Relaxed structures from a DFT study of Mn on Ti's site in Ti (P63/mmc)

They can include metastable forms and reference structures, such as a clean host or a free molecule. Learned potentials proposed many of the starting structures, and made any amorphous part.

A periodic cell (MnTi95, net moment 3.8 μB), relaxed in PBEsol:
96
Lattice="11.6032 0 0 -5.8016 10.0487 0 0 0 13.7671" pbc="T T T"
Mn 0.003 1.675 1.138
Ti 2.874 1.709 1.142
Ti 5.804 1.681 1.142
Ti 8.731 1.708 1.141
Ti -1.461 4.144 1.142
Ti 1.47 4.15 1.142
Ti 4.355 4.188 1.142
Ti 7.256 4.189 1.142
Ti -2.9 6.698 1.142
Ti 0.002 6.682 1.142
Ti 2.908 6.7 1.142
Ti 5.804 6.7 1.142
Ti -4.388 9.217 1.142
Ti -1.462 9.222 1.142
Ti 1.468 9.22 1.143
Ti 4.399 9.223 1.142
Ti 4.346 0.836 3.428
Ti 7.262 0.836 3.428
Ti 1.422 0.854 3.405
Ti 10.187 0.859 3.406
Ti 0.007 3.315 3.406
Ti 5.806 3.355 3.437
Ti -1.441 5.854 3.428
Ti 1.449 5.859 3.428
Ti 4.358 5.86 3.438
Ti 7.251 5.861 3.437
Ti -2.898 8.383 3.429
Ti 0.003 8.374 3.423
Ti 2.909 8.385 3.428
Ti 2.925 3.362 3.452
Ti 8.686 3.361 3.451
Ti 5.805 8.352 3.451
Ti 0.004 1.676 5.702
Ti 2.897 1.669 5.724
Ti 5.805 1.677 5.722
Ti 8.711 1.668 5.724
Ti -1.437 4.184 5.724
Ti 1.446 4.187 5.724
Ti 4.355 4.188 5.739
Ti 7.256 4.189 5.738
Ti -2.897 6.7 5.721
Ti 0.002 6.702 5.73
Ti 2.905 6.702 5.722
Ti 5.805 6.7 5.738
Ti -4.344 9.22 5.724
Ti -1.443 9.212 5.73
Ti 1.451 9.21 5.729
Ti 4.354 9.223 5.724
Ti 1.456 0.836 8.025
Ti 4.355 0.842 8.026
Ti 7.253 0.841 8.025
Ti 10.154 0.839 8.026
Ti 2.897 3.345 8.026
Ti 5.806 3.346 8.025
Ti 8.713 3.346 8.026
Ti 0.005 3.354 8.025
Ti -1.451 5.861 8.026
Ti 1.457 5.863 8.026
Ti 4.35 5.865 8.025
Ti 7.26 5.866 8.026
Ti -2.898 8.372 8.026
Ti 0.004 8.374 8.025
Ti 2.908 8.375 8.026
Ti 5.805 8.384 8.026
Ti 0.004 1.677 10.348
Ti 2.896 1.668 10.329
Ti 5.804 1.678 10.331
Ti 8.711 1.668 10.328
Ti -1.437 4.184 10.327
Ti 1.445 4.187 10.328
Ti 4.355 4.189 10.313
Ti 7.255 4.189 10.313
Ti -2.898 6.699 10.33
Ti 0.002 6.703 10.322
Ti 2.905 6.702 10.33
Ti 5.804 6.699 10.313
Ti -4.344 9.221 10.328
Ti -1.443 9.211 10.323
Ti 1.45 9.21 10.322
Ti 4.353 9.223 10.328
Ti 4.345 0.837 12.623
Ti 7.262 0.836 12.623
Ti 1.421 0.855 12.646
Ti 10.187 0.861 12.646
Ti 0.006 3.315 12.646
Ti 2.925 3.362 12.601
Ti 5.805 3.357 12.614
Ti 8.685 3.362 12.6
Ti -1.442 5.855 12.623
Ti 1.448 5.859 12.623
Ti 4.357 5.86 12.614
Ti 7.251 5.862 12.614
Ti -2.899 8.382 12.623
Ti 0.003 8.374 12.628
Ti 2.907 8.386 12.623
Ti 5.804 8.352 12.601

A periodic cell (MnTi95, net moment 3.5 μB), relaxed in PBEsol:
96
Lattice="11.6032 0 0 -5.8016 10.0487 0 0 0 13.7671" pbc="T T T"
Mn 0 1.675 1.147
Ti 2.874 1.708 1.147
Ti 5.802 1.679 1.147
Ti 8.73 1.708 1.147
Ti -1.466 4.147 1.147
Ti 1.466 4.147 1.147
Ti 4.352 4.187 1.147
Ti 7.252 4.187 1.147
Ti -2.904 6.697 1.147
Ti 0 6.68 1.147
Ti 2.904 6.697 1.147
Ti 5.802 6.699 1.147
Ti -4.394 9.218 1.147
Ti -1.467 9.221 1.147
Ti 1.467 9.221 1.147
Ti 4.394 9.218 1.147
Ti 4.344 0.835 3.434
Ti 7.259 0.835 3.434
Ti 1.418 0.856 3.409
Ti 10.185 0.856 3.409
Ti 0 3.312 3.409
Ti 5.802 3.354 3.443
Ti -1.445 5.857 3.434
Ti 1.445 5.857 3.434
Ti 4.355 5.859 3.443
Ti 7.248 5.859 3.443
Ti -2.902 8.381 3.434
Ti 0 8.374 3.428
Ti 2.902 8.381 3.434
Ti 2.922 3.362 3.457
Ti 8.681 3.362 3.457
Ti 5.802 8.349 3.457
Ti 0 1.675 5.708
Ti 2.894 1.667 5.728
Ti 5.802 1.676 5.727
Ti 8.709 1.667 5.728
Ti -1.441 4.185 5.728
Ti 1.441 4.185 5.728
Ti 4.352 4.187 5.744
Ti 7.251 4.187 5.744
Ti -2.902 6.699 5.727
Ti 0 6.704 5.734
Ti 2.902 6.699 5.727
Ti 5.802 6.698 5.744
Ti -4.348 9.221 5.728
Ti -1.446 9.209 5.734
Ti 1.446 9.209 5.734
Ti 4.348 9.221 5.728
Ti 1.453 0.836 8.031
Ti 4.352 0.84 8.031
Ti 7.251 0.84 8.031
Ti 10.15 0.836 8.031
Ti 2.892 3.344 8.031
Ti 5.802 3.345 8.031
Ti 8.711 3.344 8.031
Ti 0 3.353 8.031
Ti -1.453 5.861 8.031
Ti 1.453 5.861 8.031
Ti 4.347 5.864 8.031
Ti 7.256 5.864 8.031
Ti -2.903 8.372 8.031
Ti 0 8.374 8.031
Ti 2.903 8.372 8.031
Ti 5.802 8.384 8.031
Ti 2.894 1.667 10.333
Ti 5.802 1.676 10.335
Ti 8.709 1.667 10.333
Ti -1.441 4.185 10.333
Ti 1.441 4.185 10.333
Ti 4.352 4.187 10.317
Ti 7.251 4.187 10.317
Ti -2.902 6.699 10.335
Ti 0 6.704 10.328
Ti 2.902 6.699 10.335
Ti 5.802 6.698 10.317
Ti -4.348 9.221 10.333
Ti -1.446 9.209 10.328
Ti 1.446 9.209 10.328
Ti 4.348 9.221 10.333
Ti 0 1.675 10.353
Ti 4.344 0.835 12.628
Ti 7.259 0.835 12.628
Ti 2.922 3.362 12.605
Ti 5.802 3.354 12.619
Ti 8.681 3.362 12.605
Ti -1.445 5.857 12.628
Ti 1.445 5.857 12.628
Ti 4.355 5.859 12.619
Ti 7.248 5.859 12.619
Ti 5.802 8.349 12.605
Ti -2.902 8.381 12.628
Ti 0 8.374 12.634
Ti 2.902 8.381 12.628
Ti 1.418 0.856 12.652
Ti 10.185 0.856 12.652
Ti 0 3.312 12.652

A periodic cell (MnTi95, net moment 3.9 μB), relaxed in r2SCAN:
96
Lattice="11.7425 0 0 -5.8712 10.1693 0 0 0 13.9111" pbc="T T T"
Mn 0 1.695 1.159
Ti 2.922 1.725 1.159
Ti 5.871 1.696 1.159
Ti 8.82 1.725 1.159
Ti -1.487 4.21 1.159
Ti 1.487 4.21 1.159
Ti 4.405 4.238 1.159
Ti 7.338 4.238 1.159
Ti -2.936 6.779 1.159
Ti 0 6.762 1.159
Ti 2.936 6.779 1.159
Ti 5.871 6.778 1.159
Ti -4.437 9.318 1.159
Ti -1.483 9.331 1.159
Ti 1.483 9.331 1.159
Ti 4.437 9.318 1.159
Ti 4.399 0.847 3.475
Ti 7.343 0.847 3.475
Ti 1.453 0.856 3.462
Ti 10.289 0.856 3.462
Ti 0 3.373 3.462
Ti 2.954 3.4 3.497
Ti 5.871 3.394 3.48
Ti 8.789 3.4 3.497
Ti -1.466 5.929 3.475
Ti 1.466 5.929 3.475
Ti 4.407 5.93 3.48
Ti 7.335 5.93 3.48
Ti -2.937 8.478 3.475
Ti 0 8.474 3.464
Ti 2.937 8.478 3.475
Ti 5.871 8.454 3.497
Ti 0 1.695 5.762
Ti 2.93 1.689 5.794
Ti 5.871 1.697 5.792
Ti 8.812 1.689 5.794
Ti -1.46 4.236 5.794
Ti 1.46 4.236 5.794
Ti 4.405 4.238 5.804
Ti 7.337 4.238 5.804
Ti -2.937 6.778 5.792
Ti 0 6.785 5.793
Ti 2.937 6.778 5.792
Ti 5.871 6.777 5.804
Ti -4.401 9.329 5.794
Ti -1.463 9.319 5.793
Ti 1.463 9.319 5.793
Ti 4.401 9.329 5.794
Ti 1.464 0.85 8.115
Ti 4.403 0.847 8.115
Ti 7.339 0.847 8.115
Ti 10.279 0.85 8.115
Ti 0 3.385 8.115
Ti 2.932 3.388 8.115
Ti 5.871 3.387 8.115
Ti 8.81 3.388 8.115
Ti -1.467 5.932 8.115
Ti 1.467 5.932 8.115
Ti 4.401 5.934 8.115
Ti 7.342 5.934 8.115
Ti -2.935 8.475 8.115
Ti 0 8.474 8.115
Ti 2.935 8.475 8.115
Ti 5.871 8.478 8.115
Ti 2.93 1.689 10.436
Ti 5.871 1.697 10.438
Ti 8.812 1.689 10.436
Ti -1.46 4.236 10.436
Ti 1.46 4.236 10.436
Ti 4.405 4.238 10.426
Ti 7.337 4.238 10.426
Ti -2.937 6.778 10.438
Ti 0 6.785 10.436
Ti 2.937 6.778 10.438
Ti 5.871 6.777 10.426
Ti -4.401 9.329 10.436
Ti -1.463 9.319 10.436
Ti 1.463 9.319 10.436
Ti 4.401 9.329 10.436
Ti 0 1.695 10.468
Ti 2.954 3.4 12.733
Ti 5.871 3.394 12.75
Ti 8.789 3.4 12.733
Ti 4.407 5.93 12.75
Ti 7.335 5.93 12.75
Ti 5.871 8.454 12.733
Ti 4.399 0.847 12.754
Ti 7.343 0.847 12.754
Ti 1.453 0.856 12.768
Ti 10.289 0.856 12.768
Ti 0 3.373 12.768
Ti -1.466 5.929 12.754
Ti 1.466 5.929 12.754
Ti -2.937 8.478 12.754
Ti 0 8.474 12.766
Ti 2.937 8.478 12.754

A periodic cell (MnTi95, net moment 3.7 μB), relaxed in RPBE:
96
Lattice="11.866 0 0 -5.933 10.2763 0 0 0 14.0853" pbc="T T T"
Mn 0 1.713 1.174
Ti 2.947 1.744 1.174
Ti 5.933 1.716 1.174
Ti 8.92 1.744 1.174
Ti -1.5 4.249 1.174
Ti 1.5 4.249 1.174
Ti 4.45 4.282 1.174
Ti 7.416 4.282 1.174
Ti -2.969 6.849 1.174
Ti 0 6.836 1.174
Ti 2.969 6.849 1.174
Ti 5.933 6.85 1.174
Ti -4.486 9.422 1.174
Ti -1.496 9.427 1.174
Ti 1.496 9.427 1.174
Ti 4.486 9.422 1.174
Ti 1.461 0.869 3.501
Ti 4.444 0.855 3.516
Ti 7.422 0.855 3.516
Ti 10.405 0.869 3.501
Ti 0 3.4 3.501
Ti 2.984 3.436 3.537
Ti 5.933 3.43 3.523
Ti 8.882 3.436 3.537
Ti -1.479 5.99 3.516
Ti 1.479 5.99 3.516
Ti 4.454 5.992 3.523
Ti 7.412 5.992 3.523
Ti 5.933 8.543 3.537
Ti -2.968 8.569 3.516
Ti 0 8.564 3.51
Ti 2.968 8.569 3.516
Ti 0 1.713 5.838
Ti 2.961 1.707 5.864
Ti 5.933 1.714 5.862
Ti 8.905 1.707 5.864
Ti -1.475 4.28 5.864
Ti 1.475 4.28 5.864
Ti 4.451 4.282 5.875
Ti 7.415 4.282 5.875
Ti 5.933 6.85 5.875
Ti -2.967 6.85 5.862
Ti 0 6.855 5.866
Ti 2.967 6.85 5.862
Ti -4.447 9.428 5.864
Ti -1.479 9.418 5.866
Ti 1.479 9.418 5.866
Ti 4.447 9.428 5.864
Ti 1.483 0.857 8.216
Ti 4.45 0.857 8.216
Ti 7.416 0.857 8.216
Ti 10.383 0.857 8.216
Ti 0 3.425 8.216
Ti 2.961 3.422 8.216
Ti 5.933 3.422 8.216
Ti 8.905 3.422 8.216
Ti -1.484 5.994 8.216
Ti 1.484 5.994 8.216
Ti 4.447 5.996 8.216
Ti 7.419 5.996 8.216
Ti -2.967 8.563 8.216
Ti 0 8.564 8.216
Ti 2.967 8.563 8.216
Ti 5.933 8.57 8.216
Ti 0 1.713 10.595
Ti 2.961 1.707 10.569
Ti 5.933 1.714 10.571
Ti 8.905 1.707 10.569
Ti -1.475 4.28 10.569
Ti 1.475 4.28 10.569
Ti 4.451 4.282 10.558
Ti 7.415 4.282 10.558
Ti 5.933 6.85 10.558
Ti -2.967 6.85 10.571
Ti 0 6.855 10.567
Ti 2.967 6.85 10.571
Ti -4.447 9.428 10.569
Ti -1.479 9.418 10.567
Ti 1.479 9.418 10.567
Ti 4.447 9.428 10.569
Ti 1.461 0.869 12.931
Ti 4.444 0.855 12.917
Ti 7.422 0.855 12.917
Ti 10.405 0.869 12.931
Ti 0 3.4 12.931
Ti 2.984 3.436 12.896
Ti 5.933 3.43 12.91
Ti 8.882 3.436 12.896
Ti -1.479 5.99 12.917
Ti 1.479 5.99 12.917
Ti 4.454 5.992 12.91
Ti 7.412 5.992 12.91
Ti 5.933 8.543 12.896
Ti -2.968 8.569 12.917
Ti 0 8.564 12.923
Ti 2.968 8.569 12.917
